Relaxed structures from a DFT study of the reaction H* + H* → H2(g) (recombinative desorption) at neighbouring atoms of two dimers in one row (Si-H and Si-H) on otherwise clean Si(001)-2×1, with one Sn atom just under the site

They can include metastable forms and reference structures, such as a clean host or a free molecule. Learned potentials proposed many of the starting structures, and made any amorphous part.

A slab (H34Si111Sn), relaxed in r2SCAN+rVV10 with the first 64 atoms held:
146
Lattice="15.3748 0 0 0 15.3748 0 0 0 22.5" pbc="T T F"
H 1.922 0.789 6
H 5.766 0.789 6
H 9.609 0.789 6
H 13.453 0.789 6
H 1.922 3.055 6
H 5.766 3.055 6
H 9.609 3.055 6
H 13.453 3.055 6
H 1.922 4.633 6
H 5.766 4.633 6
H 9.609 4.633 6
H 13.453 4.633 6
H 1.922 6.899 6
H 5.766 6.899 6
H 9.609 6.899 6
H 13.453 6.899 6
H 1.922 8.476 6
H 5.766 8.476 6
H 9.609 8.476 6
H 13.453 8.476 6
H 1.922 10.742 6
H 5.766 10.742 6
H 9.609 10.742 6
H 13.453 10.742 6
H 1.922 12.32 6
H 5.766 12.32 6
H 9.609 12.32 6
H 13.453 12.32 6
H 1.922 14.586 6
H 5.766 14.586 6
H 9.609 14.586 6
H 13.453 14.586 6
Si 1.922 1.922 6.968
Si 5.766 1.922 6.968
Si 9.609 1.922 6.968
Si 13.453 1.922 6.968
Si 1.922 5.766 6.968
Si 5.766 5.766 6.968
Si 9.609 5.766 6.968
Si 13.453 5.766 6.968
Si 1.922 9.609 6.968
Si 5.766 9.609 6.968
Si 9.609 9.609 6.968
Si 13.453 9.609 6.968
Si 1.922 13.453 6.968
Si 5.766 13.453 6.968
Si 9.609 13.453 6.968
Si 13.453 13.453 6.968
Si 0 1.922 8.327
Si 3.844 1.922 8.327
Si 7.687 1.922 8.327
Si 11.531 1.922 8.327
Si 0 5.766 8.327
Si 3.844 5.766 8.327
Si 7.687 5.766 8.327
Si 11.531 5.766 8.327
Si 0 9.609 8.327
Si 3.844 9.609 8.327
Si 7.687 9.609 8.327
Si 11.531 9.609 8.327
Si 0 13.453 8.327
Si 3.844 13.453 8.327
Si 7.687 13.453 8.327
Si 11.531 13.453 8.327
Si 3.872 0.002 9.691
Si 7.632 0.001 9.687
Si 11.553 0.001 9.681
Si 15.321 0 9.677
Si 3.888 3.836 9.671
Si 7.663 3.848 9.688
Si 11.58 3.844 9.686
Si 15.347 3.841 9.678
Si 3.851 7.694 9.677
Si 7.632 7.687 9.692
Si 11.545 7.69 9.684
Si 15.307 7.69 9.675
Si 3.915 11.532 9.68
Si 7.685 11.523 9.702
Si 11.593 11.527 9.688
Si 15.371 11.534 9.68
Si 1.898 0 10.94
Si 1.936 3.84 10.934
Si 1.883 7.696 10.934
Si 1.963 11.537 10.94
Si 9.592 15.359 10.943
Si 9.627 3.835 10.958
Si 9.59 7.692 10.962
Si 9.656 11.51 10.981
Si 5.767 3.82 11.12
Si 13.474 3.84 11.136
Si 5.724 7.71 11.129
Si 13.425 7.691 11.134
Si 5.794 11.54 11.145
Si 13.495 11.547 11.125
Si 13.436 15.371 11.125
Si 5.749 -0.001 11.156
Si 1.858 5.768 12.245
Si 1.925 1.923 12.266
Si 9.622 1.907 12.274
Si 9.64 5.767 12.267
Si 1.928 9.614 12.265
Si 9.614 9.577 12.334
Si 9.598 13.449 12.276
Si 1.932 13.456 12.273
Si 13.465 1.91 12.534
Si 5.58 5.757 12.46
Si 13.453 5.765 12.537
Si 13.485 9.628 12.519
Si 13.459 13.462 12.54
Si 5.776 1.926 12.571
Si 5.76 9.62 12.56
Si 5.792 13.454 12.57
Si 0.107 1.811 13.798
Si 7.818 1.751 13.823
Si 3.735 2.035 13.807
Si 11.452 2.003 13.794
Si 3.637 5.654 13.781
Si 11.443 5.657 13.79
Si 0.079 5.875 13.802
Si 0.114 9.514 13.794
Si 3.734 9.726 13.813
Si 7.789 9.709 13.807
Si 11.51 9.774 13.821
Si 3.752 13.351 13.805
Si 11.434 13.364 13.786
Si 7.833 13.502 13.803
Si 0.109 13.567 13.799
Sn 7.639 5.792 13.972
Si 2.856 0.001 14.537
Si 0.973 3.844 14.533
Si 2.819 7.704 14.529
Si 0.992 11.542 14.539
Si 10.525 15.365 14.531
Si 10.776 7.746 14.58
Si 8.804 3.662 14.674
Si 8.462 11.597 15.012
Si 8.474 7.906 15.125
Si 10.893 11.573 15.238
Si 0.631 0.002 15.261
Si 3.194 3.848 15.268
Si 11.042 3.814 15.278
Si 0.598 7.695 15.257
Si 3.213 11.543 15.266
Si 8.308 15.317 15.258
H 7.834 11.567 16.368
H 8.199 7.967 16.588

A slab (H34Si111Sn), relaxed in r2SCAN+rVV10 with the first 64 atoms held:
146
Lattice="15.3748 0 0 0 15.3748 0 0 0 22.5" pbc="T T F"
H 1.922 0.789 6
H 5.766 0.789 6
H 9.609 0.789 6
H 13.453 0.789 6
H 1.922 3.055 6
H 5.766 3.055 6
H 9.609 3.055 6
H 13.453 3.055 6
H 1.922 4.633 6
H 5.766 4.633 6
H 9.609 4.633 6
H 13.453 4.633 6
H 1.922 6.899 6
H 5.766 6.899 6
H 9.609 6.899 6
H 13.453 6.899 6
H 1.922 8.476 6
H 5.766 8.476 6
H 9.609 8.476 6
H 13.453 8.476 6
H 1.922 10.742 6
H 5.766 10.742 6
H 9.609 10.742 6
H 13.453 10.742 6
H 1.922 12.32 6
H 5.766 12.32 6
H 9.609 12.32 6
H 13.453 12.32 6
H 1.922 14.586 6
H 5.766 14.586 6
H 9.609 14.586 6
H 13.453 14.586 6
Si 1.922 1.922 6.968
Si 5.766 1.922 6.968
Si 9.609 1.922 6.968
Si 13.453 1.922 6.968
Si 1.922 5.766 6.968
Si 5.766 5.766 6.968
Si 9.609 5.766 6.968
Si 13.453 5.766 6.968
Si 1.922 9.609 6.968
Si 5.766 9.609 6.968
Si 9.609 9.609 6.968
Si 13.453 9.609 6.968
Si 1.922 13.453 6.968
Si 5.766 13.453 6.968
Si 9.609 13.453 6.968
Si 13.453 13.453 6.968
Si 0 1.922 8.327
Si 3.844 1.922 8.327
Si 7.687 1.922 8.327
Si 11.531 1.922 8.327
Si 0 5.766 8.327
Si 3.844 5.766 8.327
Si 7.687 5.766 8.327
Si 11.531 5.766 8.327
Si 0 9.609 8.327
Si 3.844 9.609 8.327
Si 7.687 9.609 8.327
Si 11.531 9.609 8.327
Si 0 13.453 8.327
Si 3.844 13.453 8.327
Si 7.687 13.453 8.327
Si 11.531 13.453 8.327
Si 3.873 0.003 9.689
Si 7.633 0 9.687
Si 11.553 0 9.68
Si 15.326 0.001 9.674
Si 3.892 3.837 9.674
Si 7.668 3.845 9.691
Si 11.579 3.843 9.69
Si 15.343 3.842 9.684
Si 3.854 7.693 9.678
Si 7.642 7.687 9.698
Si 11.548 7.689 9.685
Si 15.309 7.687 9.676
Si 3.912 11.531 9.681
Si 7.671 11.529 9.687
Si 11.586 11.529 9.684
Si 15.365 11.532 9.681
Si 1.901 0.003 10.939
Si 1.937 3.842 10.935
Si 1.885 7.694 10.935
Si 1.959 11.534 10.94
Si 9.593 15.369 10.945
Si 9.629 3.847 10.968
Si 9.601 7.688 10.974
Si 9.634 11.517 10.954
Si 13.441 0.004 11.117
Si 5.773 3.822 11.125
Si 13.469 3.847 11.147
Si 5.728 7.703 11.129
Si 13.429 7.678 11.136
Si 5.792 11.534 11.145
Si 13.484 11.534 11.125
Si 5.749 0.004 11.154
Si 1.926 1.924 12.267
Si 9.624 1.911 12.28
Si 1.861 5.768 12.25
Si 9.664 5.767 12.29
Si 1.93 9.612 12.267
Si 9.621 9.61 12.3
Si 9.582 13.443 12.26
Si 1.933 13.457 12.266
Si 13.467 1.909 12.536
Si 5.599 5.756 12.475
Si 13.484 9.614 12.52
Si 13.484 13.462 12.518
Si 5.781 1.927 12.576
Si 13.433 5.765 12.564
Si 5.767 9.61 12.559
Si 5.78 13.456 12.558
Si 11.452 13.428 13.742
Si 0.109 1.811 13.799
Si 7.826 1.765 13.831
Si 3.738 2.037 13.808
Si 11.458 2.009 13.806
Si 3.645 5.653 13.781
Si 11.422 5.688 13.832
Si 0.077 5.873 13.803
Si 0.113 9.503 13.797
Si 11.478 9.618 13.774
Si 3.739 9.72 13.811
Si 7.81 9.659 13.794
Si 3.748 13.352 13.802
Si 7.817 13.525 13.795
Si 0.117 13.566 13.798
Sn 7.666 5.81 13.986
Si 2.855 0.004 14.535
Si 10.501 0.019 14.541
Si 0.974 3.845 14.536
Si 2.825 7.699 14.533
Si 0.992 11.533 14.533
Si 8.822 3.674 14.685
Si 10.889 7.693 14.947
Si 10.781 11.538 14.934
Si 8.382 11.59 14.98
Si 8.526 7.899 15.172
Si 0.631 0.001 15.264
Si 3.196 3.848 15.269
Si 11.055 3.814 15.28
Si 0.604 7.689 15.261
Si 3.214 11.539 15.26
Si 8.289 15.323 15.271
H 7.88 11.563 16.384
H 8.054 7.995 16.581

A slab (H34Si111Sn), relaxed in r2SCAN+rVV10 with the first 64 atoms held:
146
Lattice="15.3748 0 0 0 15.3748 0 0 0 22.5" pbc="T T F"
H 1.922 0.789 6
H 5.766 0.789 6
H 9.609 0.789 6
H 13.453 0.789 6
H 1.922 3.055 6
H 5.766 3.055 6
H 9.609 3.055 6
H 13.453 3.055 6
H 1.922 4.633 6
H 5.766 4.633 6
H 9.609 4.633 6
H 13.453 4.633 6
H 1.922 6.899 6
H 5.766 6.899 6
H 9.609 6.899 6
H 13.453 6.899 6
H 1.922 8.476 6
H 5.766 8.476 6
H 9.609 8.476 6
H 13.453 8.476 6
H 1.922 10.742 6
H 5.766 10.742 6
H 9.609 10.742 6
H 13.453 10.742 6
H 1.922 12.32 6
H 5.766 12.32 6
H 9.609 12.32 6
H 13.453 12.32 6
H 1.922 14.586 6
H 5.766 14.586 6
H 9.609 14.586 6
H 13.453 14.586 6
Si 1.922 1.922 6.968
Si 5.766 1.922 6.968
Si 9.609 1.922 6.968
Si 13.453 1.922 6.968
Si 1.922 5.766 6.968
Si 5.766 5.766 6.968
Si 9.609 5.766 6.968
Si 13.453 5.766 6.968
Si 1.922 9.609 6.968
Si 5.766 9.609 6.968
Si 9.609 9.609 6.968
Si 13.453 9.609 6.968
Si 1.922 13.453 6.968
Si 5.766 13.453 6.968
Si 9.609 13.453 6.968
Si 13.453 13.453 6.968
Si 0 1.922 8.327
Si 3.844 1.922 8.327
Si 7.687 1.922 8.327
Si 11.531 1.922 8.327
Si 0 5.766 8.327
Si 3.844 5.766 8.327
Si 7.687 5.766 8.327
Si 11.531 5.766 8.327
Si 0 9.609 8.327
Si 3.844 9.609 8.327
Si 7.687 9.609 8.327
Si 11.531 9.609 8.327
Si 0 13.453 8.327
Si 3.844 13.453 8.327
Si 7.687 13.453 8.327
Si 11.531 13.453 8.327
Si 3.905 0.005 9.677
Si 7.666 0 9.683
Si 11.589 -0.001 9.683
Si 15.364 0.001 9.677
Si 3.856 3.839 9.684
Si 7.629 3.848 9.693
Si 11.543 3.84 9.686
Si 15.305 3.842 9.679
Si 3.9 7.69 9.674
Si 7.684 7.691 9.707
Si 11.587 7.694 9.69
Si 15.355 7.686 9.68
Si 3.868 11.528 9.685
Si 7.632 11.527 9.684
Si 11.554 11.53 9.68
Si 15.32 11.53 9.676
Si 1.954 0 10.938
Si 9.631 0.014 10.947
Si 1.883 3.837 10.936
Si 1.946 7.684 10.934
Si 1.898 11.527 10.938
Si 9.591 11.512 10.941
Si 9.587 3.868 10.959
Si 9.656 7.708 10.992
Si 5.787 0.019 11.135
Si 13.489 0.002 11.123
Si 5.727 3.839 11.142
Si 13.421 3.845 11.139
Si 5.775 7.688 11.131
Si 13.482 7.672 11.137
Si 5.746 11.516 11.144
Si 13.436 11.527 11.126
Si 9.618 13.442 12.241
Si 1.923 1.919 12.269
Si 9.615 1.935 12.28
Si 1.868 5.761 12.256
Si 9.635 5.776 12.293
Si 1.929 9.604 12.263
Si 9.619 9.648 12.339
Si 1.923 13.45 12.259
Si 13.461 1.914 12.534
Si 5.644 5.769 12.52
Si 13.483 9.604 12.522
Si 5.731 13.462 12.514
Si 13.477 13.454 12.519
Si 5.777 1.929 12.572
Si 13.431 5.756 12.561
Si 5.766 9.59 12.562
Si 7.759 13.422 13.734
Si 3.736 1.818 13.81
Si 11.445 1.809 13.79
Si 0.102 2.024 13.8
Si 7.815 2.018 13.839
Si 0.076 5.652 13.803
Si 3.66 5.877 13.784
Si 11.425 5.852 13.831
Si 3.735 9.489 13.807
Si 11.514 9.45 13.834
Si 7.795 9.584 13.818
Si 0.116 9.711 13.792
Si 0.112 13.343 13.794
Si 11.45 13.547 13.751
Si 3.728 13.561 13.802
Sn 7.737 5.719 14.028
Si 0.991 -0.001 14.535
Si 8.723 0.001 14.503
Si 2.821 3.838 14.536
Si 0.976 7.677 14.537
Si 2.852 11.524 14.528
Si 10.745 11.49 14.544
Si 10.557 3.813 14.568
Si 8.402 11.536 14.951
Si 8.567 7.85 15.205
Si 10.936 15.348 15.234
Si 3.213 0 15.264
Si 0.6 3.838 15.262
Si 3.196 7.68 15.269
Si 10.991 7.683 15.298
Si 0.628 11.527 15.253
Si 8.408 3.65 15.465
H 8.052 11.595 16.398
H 7.998 8.011 16.576

A slab (H34Si111Sn), relaxed in r2SCAN+rVV10 with the first 64 atoms held:
146
Lattice="15.3748 0 0 0 15.3748 0 0 0 25" pbc="T T F"
H 1.922 0.789 6
H 5.766 0.789 6
H 9.609 0.789 6
H 13.453 0.789 6
H 1.922 3.055 6
H 5.766 3.055 6
H 9.609 3.055 6
H 13.453 3.055 6
H 1.922 4.633 6
H 5.766 4.633 6
H 9.609 4.633 6
H 13.453 4.633 6
H 1.922 6.899 6
H 5.766 6.899 6
H 9.609 6.899 6
H 13.453 6.899 6
H 1.922 8.476 6
H 5.766 8.476 6
H 9.609 8.476 6
H 13.453 8.476 6
H 1.922 10.742 6
H 5.766 10.742 6
H 9.609 10.742 6
H 13.453 10.742 6
H 1.922 12.32 6
H 5.766 12.32 6
H 9.609 12.32 6
H 13.453 12.32 6
H 1.922 14.586 6
H 5.766 14.586 6
H 9.609 14.586 6
H 13.453 14.586 6
Si 1.922 1.922 6.968
Si 5.766 1.922 6.968
Si 9.609 1.922 6.968
Si 13.453 1.922 6.968
Si 1.922 5.766 6.968
Si 5.766 5.766 6.968
Si 9.609 5.766 6.968
Si 13.453 5.766 6.968
Si 1.922 9.609 6.968
Si 5.766 9.609 6.968
Si 9.609 9.609 6.968
Si 13.453 9.609 6.968
Si 1.922 13.453 6.968
Si 5.766 13.453 6.968
Si 9.609 13.453 6.968
Si 13.453 13.453 6.968
Si 0 1.922 8.327
Si 3.844 1.922 8.327
Si 7.687 1.922 8.327
Si 11.531 1.922 8.327
Si 0 5.766 8.327
Si 3.844 5.766 8.327
Si 7.687 5.766 8.327
Si 11.531 5.766 8.327
Si 0 9.609 8.327
Si 3.844 9.609 8.327
Si 7.687 9.609 8.327
Si 11.531 9.609 8.327
Si 0 13.453 8.327
Si 3.844 13.453 8.327
Si 7.687 13.453 8.327
Si 11.531 13.453 8.327
Si 3.872 0.002 9.691
Si 7.632 0.001 9.687
Si 11.552 0.001 9.681
Si 15.321 0 9.677
Si 3.889 3.836 9.671
Si 7.663 3.847 9.687
Si 11.58 3.844 9.686
Si 15.347 3.841 9.678
Si 3.852 7.694 9.677
Si 7.634 7.687 9.692
Si 11.545 7.69 9.684
Si 15.306 7.69 9.676
Si 3.916 11.532 9.68
Si 7.686 11.523 9.701
Si 11.593 11.527 9.688
Si 15.371 11.534 9.68
Si 1.898 0 10.94
Si 1.936 3.841 10.933
Si 1.883 7.696 10.933
Si 1.964 11.537 10.94
Si 9.591 15.356 10.944
Si 9.626 3.836 10.957
Si 9.591 7.693 10.964
Si 9.656 11.509 10.981
Si 5.767 3.82 11.12
Si 13.474 3.84 11.136
Si 5.725 7.711 11.129
Si 13.424 7.692 11.136
Si 5.796 11.54 11.145
Si 13.495 11.546 11.125
Si 13.435 15.37 11.126
Si 5.75 -0.001 11.156
Si 1.857 5.768 12.245
Si 1.925 1.924 12.266
Si 9.622 1.907 12.272
Si 9.643 5.767 12.268
Si 1.928 9.614 12.265
Si 9.617 9.578 12.337
Si 9.6 13.447 12.278
Si 1.933 13.457 12.272
Si 13.464 1.91 12.533
Si 5.583 5.758 12.46
Si 13.451 5.765 12.538
Si 13.484 9.628 12.522
Si 13.457 13.461 12.541
Si 5.778 1.927 12.571
Si 5.764 9.621 12.561
Si 5.795 13.453 12.57
Si 0.106 1.811 13.797
Si 7.819 1.75 13.823
Si 3.736 2.036 13.806
Si 11.451 2.002 13.793
Si 3.638 5.654 13.779
Si 11.441 5.66 13.792
Si 0.078 5.876 13.802
Si 0.114 9.512 13.795
Si 3.736 9.726 13.811
Si 7.793 9.711 13.809
Si 11.51 9.774 13.827
Si 3.754 13.352 13.804
Si 11.434 13.359 13.79
Si 7.835 13.5 13.805
Si 0.108 13.565 13.798
Sn 7.642 5.796 13.973
Si 2.857 0.002 14.536
Si 0.974 3.844 14.531
Si 2.821 7.704 14.527
Si 0.993 11.541 14.538
Si 10.527 15.362 14.529
Si 10.782 7.747 14.59
Si 8.806 3.664 14.671
Si 8.469 11.597 15.017
Si 8.479 7.908 15.127
Si 0.632 0.001 15.258
Si 3.195 3.848 15.266
Si 11.043 3.813 15.278
Si 0.601 7.695 15.258
Si 3.214 11.543 15.263
Si 10.901 11.572 15.254
Si 8.311 15.316 15.258
H 7.838 11.569 16.371
H 8.196 7.969 16.588

A slab (H34Si111Sn), relaxed in r2SCAN+rVV10 with the first 64 atoms held:
146
Lattice="15.3748 0 0 0 15.3748 0 0 0 25" pbc="T T F"
H 1.922 0.789 6
H 5.766 0.789 6
H 9.609 0.789 6
H 13.453 0.789 6
H 1.922 3.055 6
H 5.766 3.055 6
H 9.609 3.055 6
H 13.453 3.055 6
H 1.922 4.633 6
H 5.766 4.633 6
H 9.609 4.633 6
H 13.453 4.633 6
H 1.922 6.899 6
H 5.766 6.899 6
H 9.609 6.899 6
H 13.453 6.899 6
H 1.922 8.476 6
H 5.766 8.476 6
H 9.609 8.476 6
H 13.453 8.476 6
H 1.922 10.742 6
H 5.766 10.742 6
H 9.609 10.742 6
H 13.453 10.742 6
H 1.922 12.32 6
H 5.766 12.32 6
H 9.609 12.32 6
H 13.453 12.32 6
H 1.922 14.586 6
H 5.766 14.586 6
H 9.609 14.586 6
H 13.453 14.586 6
Si 1.922 1.922 6.968
Si 5.766 1.922 6.968
Si 9.609 1.922 6.968
Si 13.453 1.922 6.968
Si 1.922 5.766 6.968
Si 5.766 5.766 6.968
Si 9.609 5.766 6.968
Si 13.453 5.766 6.968
Si 1.922 9.609 6.968
Si 5.766 9.609 6.968
Si 9.609 9.609 6.968
Si 13.453 9.609 6.968
Si 1.922 13.453 6.968
Si 5.766 13.453 6.968
Si 9.609 13.453 6.968
Si 13.453 13.453 6.968
Si 0 1.922 8.327
Si 3.844 1.922 8.327
Si 7.687 1.922 8.327
Si 11.531 1.922 8.327
Si 0 5.766 8.327
Si 3.844 5.766 8.327
Si 7.687 5.766 8.327
Si 11.531 5.766 8.327
Si 0 9.609 8.327
Si 3.844 9.609 8.327
Si 7.687 9.609 8.327
Si 11.531 9.609 8.327
Si 0 13.453 8.327
Si 3.844 13.453 8.327
Si 7.687 13.453 8.327
Si 11.531 13.453 8.327
Si 3.873 0.003 9.689
Si 7.633 0 9.687
Si 11.553 0 9.68
Si 15.326 0.001 9.674
Si 3.892 3.837 9.674
Si 7.669 3.845 9.691
Si 11.579 3.843 9.69
Si 15.344 3.842 9.684
Si 3.854 7.693 9.678
Si 7.642 7.687 9.698
Si 11.548 7.689 9.685
Si 15.309 7.687 9.676
Si 3.911 11.531 9.681
Si 7.671 11.529 9.687
Si 11.586 11.529 9.684
Si 15.365 11.532 9.681
Si 1.901 0.003 10.939
Si 1.937 3.842 10.935
Si 1.885 7.694 10.935
Si 1.958 11.534 10.94
Si 9.593 15.369 10.945
Si 9.63 3.847 10.968
Si 9.601 7.688 10.974
Si 9.634 11.517 10.954
Si 13.441 0.004 11.117
Si 5.773 3.822 11.125
Si 13.469 3.847 11.147
Si 5.728 7.703 11.129
Si 13.429 7.678 11.136
Si 5.792 11.534 11.144
Si 13.484 11.534 11.125
Si 5.749 0.004 11.154
Si 1.927 1.924 12.267
Si 9.624 1.911 12.28
Si 1.861 5.768 12.25
Si 9.664 5.767 12.289
Si 1.928 9.612 12.267
Si 9.621 9.611 12.301
Si 9.583 13.444 12.26
Si 1.933 13.457 12.267
Si 13.467 1.909 12.536
Si 5.599 5.756 12.474
Si 13.483 9.613 12.521
Si 13.484 13.462 12.518
Si 5.782 1.928 12.576
Si 13.433 5.766 12.564
Si 5.767 9.61 12.559
Si 5.78 13.456 12.558
Si 11.452 13.428 13.742
Si 0.11 1.81 13.799
Si 7.826 1.766 13.831
Si 3.739 2.036 13.809
Si 11.458 2.009 13.806
Si 3.646 5.652 13.781
Si 11.422 5.69 13.832
Si 0.077 5.874 13.803
Si 0.113 9.503 13.798
Si 11.477 9.617 13.775
Si 3.738 9.72 13.81
Si 7.81 9.659 13.794
Si 3.748 13.352 13.802
Si 7.817 13.524 13.795
Si 0.117 13.565 13.798
Sn 7.666 5.81 13.986
Si 2.856 0.003 14.537
Si 10.502 0.019 14.542
Si 0.975 3.845 14.534
Si 2.825 7.699 14.532
Si 0.991 11.533 14.534
Si 8.823 3.674 14.686
Si 10.782 11.538 14.935
Si 10.89 7.694 14.952
Si 8.384 11.59 14.98
Si 8.526 7.899 15.171
Si 0.632 0.001 15.264
Si 3.196 3.848 15.269
Si 11.056 3.815 15.28
Si 0.605 7.689 15.262
Si 3.213 11.539 15.26
Si 8.29 15.323 15.269
H 7.878 11.563 16.383
H 8.052 7.995 16.58
